Relaxed structures: amorphous Al0.6Si0.4O0.38N0.88 on GaN

The learned potential PET-MAD made the insulator by melting and quenching. DFT then relaxed each cell, the stacks only partly.

A periodic stack with two interfaces, and hydrogen caps where the channel is cut (Al38Ga120H18N180O26Si25), relaxed in r2SCAN:
407
Lattice="9.5674 5.5237 0 -9.5674 5.5237 0 0 0 47.6841" pbc="T T T"
Ga -6.436 5.558 0.007
Ga -1.638 8.329 0.015
Ga -0.032 0.054 0.068
Ga -1.601 2.79 0.12
Ga -3.233 5.57 0.082
Ga 1.642 8.283 0.126
Ga 4.76 8.275 0.142
N 3.115 1.891 0.554
N -8.004 4.631 0.64
N -4.84 4.622 0.64
N -1.611 4.645 0.649
N 1.537 4.638 0.581
N 4.759 4.649 0.599
N 7.956 4.649 0.631
N -0.003 7.437 0.648
N 6.37 7.364 0.649
N -0.007 1.879 0.657
N -3.233 7.393 0.713
N 3.198 7.36 0.734
Ga 3.178 1.863 2.541
Ga 1.589 4.605 2.538
Ga 4.781 4.613 2.546
Ga 0.012 1.853 2.6
Ga -7.977 4.61 2.61
Ga -4.791 4.611 2.609
Ga -1.589 4.615 2.6
Ga 7.964 4.609 2.579
Ga 6.38 7.349 2.601
Ga -3.199 7.375 2.615
Ga -0.006 7.371 2.595
Ga 3.191 7.351 2.642
N 0 0 3.237
N -4.784 2.762 3.237
N -1.595 2.762 3.237
N 1.595 2.762 3.237
N 4.784 2.762 3.237
N -6.378 5.524 3.237
N -3.189 5.524 3.237
N 0 5.524 3.237
N 3.189 5.524 3.237
N 6.378 5.524 3.237
N -1.595 8.286 3.237
N 1.595 8.286 3.237
Ga 0 0 5.194
Ga -4.784 2.762 5.194
Ga -1.595 2.762 5.194
Ga 1.595 2.762 5.194
Ga 4.784 2.762 5.194
Ga -6.378 5.524 5.194
Ga -3.189 5.524 5.194
Ga 0 5.524 5.194
Ga 3.189 5.524 5.194
Ga 6.378 5.524 5.194
Ga -1.595 8.286 5.194
Ga 1.595 8.286 5.194
N -3.189 1.841 5.835
N 0 1.841 5.835
N 3.189 1.841 5.835
N -7.973 4.603 5.835
N -4.784 4.603 5.835
N -1.595 4.603 5.835
N 1.595 4.603 5.835
N 4.784 4.603 5.835
N 7.973 4.603 5.835
N -3.189 7.365 5.835
N 0 7.365 5.835
N 3.189 7.365 5.835
Ga -3.189 1.841 7.792
Ga 0 1.841 7.792
Ga 3.189 1.841 7.792
Ga -7.973 4.603 7.792
Ga -4.784 4.603 7.792
Ga -1.595 4.603 7.792
Ga 1.595 4.603 7.792
Ga 4.784 4.603 7.792
Ga 7.973 4.603 7.792
Ga -3.189 7.365 7.792
Ga 0 7.365 7.792
Ga 3.189 7.365 7.792
N 0 0 8.432
N -4.784 2.762 8.432
N -1.595 2.762 8.432
N 1.595 2.762 8.432
N 4.784 2.762 8.432
N -6.378 5.524 8.432
N -3.189 5.524 8.432
N 0 5.524 8.432
N 3.189 5.524 8.432
N 6.378 5.524 8.432
N -1.595 8.286 8.432
N 1.595 8.286 8.432
Ga 0 0 10.389
Ga -4.784 2.762 10.389
Ga -1.595 2.762 10.389
Ga 1.595 2.762 10.389
Ga 4.784 2.762 10.389
Ga -6.378 5.524 10.389
Ga -3.189 5.524 10.389
Ga 0 5.524 10.389
Ga 3.189 5.524 10.389
Ga 6.378 5.524 10.389
Ga -1.595 8.286 10.389
Ga 1.595 8.286 10.389
N -3.189 1.841 11.029
N 0 1.841 11.029
N 3.189 1.841 11.029
N -7.973 4.603 11.029
N -4.784 4.603 11.029
N -1.595 4.603 11.029
N 1.595 4.603 11.029
N 4.784 4.603 11.029
N 7.973 4.603 11.029
N -3.189 7.365 11.029
N 0 7.365 11.029
N 3.189 7.365 11.029
H -3.189 1.841 12.049
H 0 1.841 12.049
H 3.189 1.841 12.049
H -7.973 4.603 12.049
H -1.595 4.603 12.049
H 4.784 4.603 12.049
H -3.189 7.365 12.049
H 0 7.365 12.049
H 3.189 7.365 12.049
H -3.189 1.841 16.009
H 0 1.841 16.009
H 3.189 1.841 16.009
H -7.973 4.603 16.009
H -1.595 4.603 16.009
H 4.784 4.603 16.009
H -3.189 7.365 16.009
H 0 7.365 16.009
H 3.189 7.365 16.009
N -3.189 1.841 17.029
N 0 1.841 17.029
N 3.189 1.841 17.029
N -7.973 4.603 17.029
N -4.784 4.603 17.029
N -1.595 4.603 17.029
N 1.595 4.603 17.029
N 4.784 4.603 17.029
N 7.973 4.603 17.029
N -3.189 7.365 17.029
N 0 7.365 17.029
N 3.189 7.365 17.029
Ga 0 0 17.669
Ga -4.784 2.762 17.669
Ga -1.595 2.762 17.669
Ga 1.595 2.762 17.669
Ga 4.784 2.762 17.669
Ga -6.378 5.524 17.669
Ga -3.189 5.524 17.669
Ga 0 5.524 17.669
Ga 3.189 5.524 17.669
Ga 6.378 5.524 17.669
Ga -1.595 8.286 17.669
Ga 1.595 8.286 17.669
N 0 0 19.626
N -4.784 2.762 19.626
N -1.595 2.762 19.626
N 1.595 2.762 19.626
N 4.784 2.762 19.626
N -6.378 5.524 19.626
N -3.189 5.524 19.626
N 0 5.524 19.626
N 3.189 5.524 19.626
N 6.378 5.524 19.626
N -1.595 8.286 19.626
N 1.595 8.286 19.626
Ga -3.189 1.841 20.266
Ga 0 1.841 20.266
Ga 3.189 1.841 20.266
Ga -7.973 4.603 20.266
Ga -4.784 4.603 20.266
Ga -1.595 4.603 20.266
Ga 1.595 4.603 20.266
Ga 4.784 4.603 20.266
Ga 7.973 4.603 20.266
Ga -3.189 7.365 20.266
Ga 0 7.365 20.266
Ga 3.189 7.365 20.266
N -3.189 1.841 22.223
N 0 1.841 22.223
N 3.189 1.841 22.223
N -7.973 4.603 22.223
N -4.784 4.603 22.223
N -1.595 4.603 22.223
N 1.595 4.603 22.223
N 4.784 4.603 22.223
N 7.973 4.603 22.223
N -3.189 7.365 22.223
N 0 7.365 22.223
N 3.189 7.365 22.223
Ga 0 0 22.863
Ga -4.784 2.762 22.863
Ga -1.595 2.762 22.863
Ga 1.595 2.762 22.863
Ga 4.784 2.762 22.863
Ga -6.378 5.524 22.863
Ga -3.189 5.524 22.863
Ga 0 5.524 22.863
Ga 3.189 5.524 22.863
Ga 6.378 5.524 22.863
Ga -1.595 8.286 22.863
Ga 1.595 8.286 22.863
N 0 0 24.82
N -4.784 2.762 24.82
N -1.595 2.762 24.82
N 1.595 2.762 24.82
N 4.784 2.762 24.82
N -6.378 5.524 24.82
N -3.189 5.524 24.82
N 0 5.524 24.82
N 3.189 5.524 24.82
N 6.378 5.524 24.82
N -1.595 8.286 24.82
N 1.595 8.286 24.82
Ga 1.585 4.597 25.426
Ga 7.97 4.601 25.447
Ga 3.187 7.363 25.4
Ga 0.006 1.861 25.471
Ga -7.963 4.605 25.451
Ga -4.782 4.617 25.518
Ga -1.603 4.607 25.453
Ga 4.796 4.582 25.495
Ga -6.368 7.364 25.478
Ga -3.183 7.358 25.498
Ga -0.003 7.358 25.467
Ga 6.392 7.353 25.474
N -1.608 4.592 27.348
N 1.608 4.588 27.341
N 3.202 7.332 27.312
N 0.049 1.884 27.433
N 7.993 4.622 27.396
N -6.334 7.335 27.404
N -3.131 7.34 27.419
N 0.029 7.338 27.411
N 6.406 7.298 27.449
N 1.6 10.118 27.405
N 4.809 4.54 27.533
N -4.799 4.588 27.561
Ga 0.023 0.034 27.923
Ga 3.18 5.499 27.886
Ga -0.018 5.482 28.03
Ga 4.78 8.218 27.958
Ga 1.613 8.264 27.983
Ga -1.566 2.799 28.095
Ga 1.694 2.785 28.061
Ga -6.436 5.54 28.143
Ga 6.411 5.45 28.11
Ga -1.54 8.285 28.077
Ga -3.122 5.512 28.187
Ga -4.727 8.152 28.216
O 2.056 8.229 29.749
O 0.028 0.111 29.843
O 2.724 5.631 29.819
O 4.655 7.442 29.752
N -1.89 2.943 29.928
N -0.032 5.068 29.862
N -1.471 8.572 29.928
N 1.934 2.946 29.987
O -6.784 5.861 30.01
N -2.851 5.61 30.079
N -4.569 7.787 30.054
Si 3.098 7.212 30.398
Al -3.171 1.852 30.515
Si 1.457 4.54 30.456
N 6.884 5.52 30.494
Si -1.558 4.509 30.588
Al -2.775 7.419 30.648
Si -1.082 10.078 30.564
Al 1.32 1.273 30.662
Al -5.229 5.921 31.017
Al 3.928 3.14 31.309
O -5.456 4.319 31.744
O -3.815 2.323 32.047
N 1.83 4.555 32.104
N 3.091 7.245 32.089
Si 6.466 5.085 32.175
N -0.466 9.98 32.178
N -1.258 4.485 32.301
N -5.602 7.138 32.416
N 0.71 1.625 32.484
N 5.34 3.906 32.47
N -2.645 7.148 32.51
Si 4.28 8.501 32.618
N 0.296 6.785 32.753
Si 1.948 6.108 32.92
Al 0.305 3.619 32.991
Si -1.329 6.099 33.03
Al 0.43 8.558 32.998
Si -0.52 0.421 33.141
N 7.32 6.165 33.163
Si -4.111 7.773 33.265
Al 2.472 1.518 33.564
Al -3.067 2.235 33.742
N -4.711 2.971 34.182
O 2.809 3.053 34.29
N 1.563 8.763 34.385
N 2.583 5.835 34.504
N 0.028 0.143 34.692
N -1.562 6.008 34.737
N 0.498 4.162 34.783
N -6.866 5.831 34.91
O -1.939 2.719 34.962
N -4.228 7.522 34.951
Si 2.183 4.256 35.142
Si -8.119 4.75 35.144
Al 2.176 7.338 35.451
Si -0.366 5.311 35.677
Al -2.728 6.927 35.69
Al -4.774 3.48 35.871
Al -5.6 6.631 35.908
O 7.609 4.606 36.064
Si 8.908 5.545 36.242
O 0.594 6.693 36.361
O -4.651 5.185 36.489
Si -1.996 2.816 36.58
O 3.397 7.952 36.597
N 2.251 3.83 36.83
N 0.701 9.927 36.755
N -0.74 1.604 37.145
N -3.574 2.754 37.112
N -1.03 4.393 37.065
N -1.96 7.456 37.321
Al -0.136 8.12 37.323
Al 0.544 3.256 37.401
Al -2.716 9.28 37.377
N 5.114 4.087 37.707
Si 3.621 3.347 37.805
N -5.93 7.091 37.822
Al 4.505 7.777 38.062
Al -5 5.428 38.247
Al -1.746 5.778 38.348
Al 1.598 9.864 38.447
N -6.105 3.953 38.824
N 7.406 4.913 38.774
O -3.332 5.141 38.951
Al -0.485 1.132 39.072
Si 5.663 4.994 39.111
O -8.348 5.942 39.081
O 4.831 6.415 39.08
N 0.299 8.647 39.072
N 0.489 2.848 39.269
O 3.021 3.697 39.346
Al 2.243 1.858 39.51
N -0.441 5.686 39.731
Si -0.404 4.036 40.105
Al -1.115 9.737 40.111
Al 0.267 7.357 40.445
N 5.489 4.026 40.522
Al -3.285 4.193 40.538
Al 3.307 8.883 40.579
O 8.675 6.015 40.733
Si 3.837 3.531 40.847
N -1.68 3.318 40.918
O -4.55 2.989 40.966
N -6.265 7.423 41.016
N 1.997 7.581 41.31
N -1.124 8.355 41.348
O -3.878 5.589 41.432
Al -1.584 1.662 41.954
N -6.689 4.513 41.981
Al -5.649 6.022 41.96
N 3.608 4.678 42.102
Al 5.447 4.89 42.163
Al 2.55 6.078 42.451
N 6.281 6.475 42.576
Al 5.217 7.987 42.708
Si -1.997 8.201 42.716
Si 2.16 8.702 42.726
Al -3.291 5.465 43.089
N 1.08 5.687 43.378
N -3.334 3.726 43.51
N 6.596 3.843 43.46
O -4.83 6.338 43.529
N 3.469 7.64 43.526
N -1.867 6.717 43.58
N -0.858 1.356 43.677
N 0.882 8.869 43.859
Al 7.194 5.815 44.083
Al 0.218 7.072 44.105
Al 1.298 4.87 44.993
Si -0.209 1.934 45.108
Al -3.204 3.543 45.248
Al -5.018 6.505 45.223
Si -3.298 9.093 45.232
Al 1.542 10.092 45.175
Si 3.344 7.437 45.253
Si -1.894 6.501 45.357
N 0.993 3.067 45.602
N 6.475 5.222 45.675
O -6.494 5.581 45.738
N -0.299 5.935 45.713
N -4.701 8.226 45.739
N -3.275 5.461 45.807
N 2.799 5.909 45.781
N -1.941 8.143 45.842
O 0.311 0.33 45.854
O -1.71 2.606 45.903
O 4.835 8.104 45.897
O 2.273 8.597 46.021
Ga 1.508 2.832 47.471
Ga 6.359 5.546 47.525
Ga 4.751 2.812 47.625
Ga 3.152 5.549 47.598
Ga -0.042 5.619 47.609

A periodic stack with two interfaces, and hydrogen caps where the channel is cut (Al38Ga120H18N180O26Si25), relaxed in r2SCAN:
407
Lattice="9.5674 5.5237 0 -9.5674 5.5237 0 0 0 47.1549" pbc="T T T"
Ga -6.333 5.563 0.045
Ga 3.04 5.608 0.027
Ga -3.228 5.569 0.056
Ga 4.757 8.217 0.065
Ga -0.055 5.554 0.152
N 7.979 4.62 0.521
N -0.027 1.862 0.615
N 3.165 1.907 0.615
N -1.65 4.579 0.627
N 4.717 4.684 0.595
N 6.37 7.309 0.649
N -3.228 7.442 0.635
N -0.013 7.408 0.642
N -4.773 4.578 0.682
N 1.519 4.631 0.75
N -7.951 4.665 0.666
N 3.125 7.426 0.694
Ga 0 1.841 2.573
Ga 3.184 1.852 2.581
Ga -7.97 4.608 2.591
Ga -4.785 4.597 2.614
Ga -1.605 4.591 2.603
Ga 1.59 4.601 2.648
Ga 4.774 4.615 2.579
Ga 7.978 4.609 2.551
Ga -3.194 7.381 2.595
Ga 0.007 7.38 2.601
Ga 3.174 7.376 2.61
Ga 6.379 7.356 2.604
N 0 0 3.237
N -4.784 2.762 3.237
N -1.595 2.762 3.237
N 1.595 2.762 3.237
N 4.784 2.762 3.237
N -6.378 5.524 3.237
N -3.189 5.524 3.237
N 0 5.524 3.237
N 3.189 5.524 3.237
N 6.378 5.524 3.237
N -1.595 8.286 3.237
N 1.595 8.286 3.237
Ga 0 0 5.194
Ga -4.784 2.762 5.194
Ga -1.595 2.762 5.194
Ga 1.595 2.762 5.194
Ga 4.784 2.762 5.194
Ga -6.378 5.524 5.194
Ga -3.189 5.524 5.194
Ga 0 5.524 5.194
Ga 3.189 5.524 5.194
Ga 6.378 5.524 5.194
Ga -1.595 8.286 5.194
Ga 1.595 8.286 5.194
N -3.189 1.841 5.835
N 0 1.841 5.835
N 3.189 1.841 5.835
N -7.973 4.603 5.835
N -4.784 4.603 5.835
N -1.595 4.603 5.835
N 1.595 4.603 5.835
N 4.784 4.603 5.835
N 7.973 4.603 5.835
N -3.189 7.365 5.835
N 0 7.365 5.835
N 3.189 7.365 5.835
Ga -3.189 1.841 7.792
Ga 0 1.841 7.792
Ga 3.189 1.841 7.792
Ga -7.973 4.603 7.792
Ga -4.784 4.603 7.792
Ga -1.595 4.603 7.792
Ga 1.595 4.603 7.792
Ga 4.784 4.603 7.792
Ga 7.973 4.603 7.792
Ga -3.189 7.365 7.792
Ga 0 7.365 7.792
Ga 3.189 7.365 7.792
N 0 0 8.432
N -4.784 2.762 8.432
N -1.595 2.762 8.432
N 1.595 2.762 8.432
N 4.784 2.762 8.432
N -6.378 5.524 8.432
N -3.189 5.524 8.432
N 0 5.524 8.432
N 3.189 5.524 8.432
N 6.378 5.524 8.432
N -1.595 8.286 8.432
N 1.595 8.286 8.432
Ga 0 0 10.389
Ga -4.784 2.762 10.389
Ga -1.595 2.762 10.389
Ga 1.595 2.762 10.389
Ga 4.784 2.762 10.389
Ga -6.378 5.524 10.389
Ga -3.189 5.524 10.389
Ga 0 5.524 10.389
Ga 3.189 5.524 10.389
Ga 6.378 5.524 10.389
Ga -1.595 8.286 10.389
Ga 1.595 8.286 10.389
N -3.189 1.841 11.029
N 0 1.841 11.029
N 3.189 1.841 11.029
N -7.973 4.603 11.029
N -4.784 4.603 11.029
N -1.595 4.603 11.029
N 1.595 4.603 11.029
N 4.784 4.603 11.029
N 7.973 4.603 11.029
N -3.189 7.365 11.029
N 0 7.365 11.029
N 3.189 7.365 11.029
H -3.189 1.841 12.049
H 0 1.841 12.049
H 3.189 1.841 12.049
H -7.973 4.603 12.049
H -1.595 4.603 12.049
H 4.784 4.603 12.049
H -3.189 7.365 12.049
H 0 7.365 12.049
H 3.189 7.365 12.049
H -3.189 1.841 16.009
H 0 1.841 16.009
H 3.189 1.841 16.009
H -7.973 4.603 16.009
H -1.595 4.603 16.009
H 4.784 4.603 16.009
H -3.189 7.365 16.009
H 0 7.365 16.009
H 3.189 7.365 16.009
N -3.189 1.841 17.029
N 0 1.841 17.029
N 3.189 1.841 17.029
N -7.973 4.603 17.029
N -4.784 4.603 17.029
N -1.595 4.603 17.029
N 1.595 4.603 17.029
N 4.784 4.603 17.029
N 7.973 4.603 17.029
N -3.189 7.365 17.029
N 0 7.365 17.029
N 3.189 7.365 17.029
Ga 0 0 17.669
Ga -4.784 2.762 17.669
Ga -1.595 2.762 17.669
Ga 1.595 2.762 17.669
Ga 4.784 2.762 17.669
Ga -6.378 5.524 17.669
Ga -3.189 5.524 17.669
Ga 0 5.524 17.669
Ga 3.189 5.524 17.669
Ga 6.378 5.524 17.669
Ga -1.595 8.286 17.669
Ga 1.595 8.286 17.669
N 0 0 19.626
N -4.784 2.762 19.626
N -1.595 2.762 19.626
N 1.595 2.762 19.626
N 4.784 2.762 19.626
N -6.378 5.524 19.626
N -3.189 5.524 19.626
N 0 5.524 19.626
N 3.189 5.524 19.626
N 6.378 5.524 19.626
N -1.595 8.286 19.626
N 1.595 8.286 19.626
Ga -3.189 1.841 20.266
Ga 0 1.841 20.266
Ga 3.189 1.841 20.266
Ga -7.973 4.603 20.266
Ga -4.784 4.603 20.266
Ga -1.595 4.603 20.266
Ga 1.595 4.603 20.266
Ga 4.784 4.603 20.266
Ga 7.973 4.603 20.266
Ga -3.189 7.365 20.266
Ga 0 7.365 20.266
Ga 3.189 7.365 20.266
N -3.189 1.841 22.223
N 0 1.841 22.223
N 3.189 1.841 22.223
N -7.973 4.603 22.223
N -4.784 4.603 22.223
N -1.595 4.603 22.223
N 1.595 4.603 22.223
N 4.784 4.603 22.223
N 7.973 4.603 22.223
N -3.189 7.365 22.223
N 0 7.365 22.223
N 3.189 7.365 22.223
Ga 0 0 22.863
Ga -4.784 2.762 22.863
Ga -1.595 2.762 22.863
Ga 1.595 2.762 22.863
Ga 4.784 2.762 22.863
Ga -6.378 5.524 22.863
Ga -3.189 5.524 22.863
Ga 0 5.524 22.863
Ga 3.189 5.524 22.863
Ga 6.378 5.524 22.863
Ga -1.595 8.286 22.863
Ga 1.595 8.286 22.863
N 0 0 24.82
N -4.784 2.762 24.82
N -1.595 2.762 24.82
N 1.595 2.762 24.82
N 4.784 2.762 24.82
N -6.378 5.524 24.82
N -3.189 5.524 24.82
N 0 5.524 24.82
N 3.189 5.524 24.82
N 6.378 5.524 24.82
N -1.595 8.286 24.82
N 1.595 8.286 24.82
Ga -1.584 4.59 25.442
Ga 1.599 10.118 25.432
Ga 0.012 1.852 25.491
Ga 3.181 1.851 25.457
Ga -4.776 4.596 25.454
Ga 1.595 4.587 25.471
Ga 4.787 4.608 25.459
Ga -3.177 7.371 25.482
Ga 0 7.365 25.521
Ga 3.176 7.369 25.478
Ga 6.379 7.351 25.471
Ga -1.596 10.123 25.499
N -7.925 4.581 27.345
N 0.037 1.843 27.437
N -1.562 4.53 27.354
N 1.62 4.545 27.39
N -4.728 4.566 27.419
N 4.799 4.599 27.399
N 6.363 7.281 27.418
N -6.365 7.355 27.375
N 3.154 7.369 27.434
N -3.139 7.35 27.451
N 0.013 7.344 27.503
N -1.571 10.111 27.472
Ga -6.339 5.525 27.933
Ga -3.093 5.492 27.944
Ga -9.507 5.522 27.996
Ga 3.162 5.5 28.002
Ga -4.766 8.262 28.018
Ga -1.599 2.665 28.076
Ga 0.03 5.447 28.058
Ga 6.386 5.454 28.104
Ga 4.788 8.222 28.055
Ga 1.575 8.334 28.136
Ga 1.63 2.729 28.227
Ga -1.566 8.266 28.254
O -9.019 5.523 29.748
N 4.668 2.906 29.887
N -0.033 4.995 29.877
O -2.931 5.128 29.858
N -6.165 5.619 29.9
N -1.858 2.647 29.961
N 3.136 5.541 29.952
N 4.721 8.224 30.001
N 1.965 2.742 30.127
N -1.484 8.508 30.11
N 1.719 8.663 30.148
N 6.118 5.325 30.243
Si -1.465 4.253 30.353
Al -4.585 4.561 30.408
Si 4.497 4.521 30.461
Si -7.719 4.94 30.495
Si -6.171 7.407 30.563
Al 3.131 7.374 30.583
Al 1.565 4.481 30.708
Al 6.268 7.292 30.721
Si -2.319 9.632 31.07
Al 0.032 8.733 31.187
O 4.154 4.245 32.024
O -1.363 4.267 32.017
N -0.962 10.177 32.03
O -4.259 4.38 32.094
N -7.955 5.304 32.147
N -5.741 6.968 32.151
N 3.183 7.125 32.431
O -3.11 8.985 32.444
N -3.472 2.087 32.629
N 1.402 5.072 32.596
O 0.545 7.918 32.743
Al -0.043 0.624 32.815
Al -2.804 3.883 32.94
Al 4.36 8.443 32.95
Si -6.613 5.807 33.067
Si 1.642 6.703 33.095
Al -4.741 8.205 33.089
Al -0.057 4.046 33.302
N 0.53 2.317 33.416
Al 3.43 4.993 33.445
Al -1.879 9.631 33.645
O -6.001 4.307 33.716
Si 6.158 6.576 34.006
O 3.241 3.337 34.14
O -3.729 7.13 34.076
N 7.714 5.867 34.201
N 4.982 5.339 34.408
Si 1.888 2.388 34.545
N -2.18 4.593 34.495
N -6.978 6.362 34.635
Al 0.789 8.439 34.657
N 1.667 6.804 34.787
Si -3.156 5.979 35.005
N -1.011 8.679 34.983
Al -6.179 4.903 35.437
N 5.524 7.582 35.358
N 1.275 3.198 35.944
N -4.359 5.072 35.929
N 2.046 9.179 35.943
Al -2.869 3.415 36.025
O -1.446 2.338 36.096
Si 5.086 5.958 36.078
Al 7.936 6.017 36.062
Al 2.6 7.389 36.264
N -2.475 6.728 36.508
Si -1.398 8.018 36.476
N 0.105 0.487 36.591
Si 0.077 2.197 36.757
N 3.548 5.855 36.907
N 6.437 5.423 37.017
Al 2.433 4.189 37.06
Al 0.903 10.058 37.158
Si -3.483 5.505 37.384
N -0.376 8.596 37.688
N -2.675 4.107 37.804
N 3.101 2.774 38.082
N 0.002 2.666 38.389
O 1.693 5.207 38.424
O -7.503 4.989 38.456
N -4.592 6.134 38.476
O 2.76 7.949 38.488
Al 6.081 4.922 38.772
Si -5.073 7.76 38.773
O -3.838 8.749 38.844
Al 3.276 6.273 38.9
Al 1.623 2.414 39.072
Al -1.458 3.575 39.062
Al -0.337 8.253 39.447
Si 2.503 9.296 39.412
N 4.881 6.027 39.727
Si 1.085 4.894 39.948
Si -4.727 5.531 40.034
N -0.613 5.031 40.107
O -2.203 2.431 40.409
O 7.264 5.035 40.357
N 1.089 8.999 40.375
N 1.679 3.425 40.536
N -5.744 4.185 40.487
O -5.36 7.164 40.454
O 2.111 6.059 40.609
N -1.53 7.694 40.631
N -3.263 5.391 40.819
Al 6.253 6.502 40.765
Si -1.639 6.062 41.009
Al -2.034 9.205 41.571
Si 0.936 9.556 41.929
Al -1.572 2.383 42.011
Al -5.021 7.938 42.036
Al 1.354 3.178 42.239
Si -5.87 3.627 42.197
Al 2.776 5.934 42.244
Si -3.472 5.352 42.496
N 6.009 3.556 42.578
N -7.272 4.616 42.73
O 6.634 6.921 42.653
N -0.512 9.468 42.723
N -0.058 2.23 42.827
N -1.804 5.732 42.795
N 3.239 7.59 42.764
O 2.974 2.636 42.875
N -4.333 3.95 42.99
N 1.51 4.846 43.142
N -4.516 6.558 43.062
O 4.1 5.011 43.492
Si 5.48 4.252 43.981
Al 2.988 3.74 44.257
Al 6.254 7.149 44.4
Al -7.529 4.954 44.527
Al -1.717 6.378 44.484
Al -0.196 9.272 44.507
Al -0.044 1.88 44.572
Al 2.976 7.466 44.599
Si -4.745 6.759 44.677
Al -4.569 4.265 44.771
Si 1.081 4.958 44.755
O 6.214 5.376 45.036
N 4.661 2.959 45.127
N -9.239 5.605 45.134
O -1.415 8.098 45.207
N 1.605 8.69 45.168
O -1.767 2.242 45.253
N 1.291 3.223 45.269
N -5.958 5.595 45.282
N -3.353 5.772 45.307
N 4.781 8.026 45.31
O -0.339 5.555 45.361
N 2.452 5.793 45.412
Ga 0.072 0.044 47.053
Ga -1.648 2.718 47.134
Ga 1.546 2.849 47.138
Ga 4.733 2.865 47.117
Ga 6.345 5.497 47.108
Ga -1.606 8.277 47.132
Ga 1.575 8.371 47.073
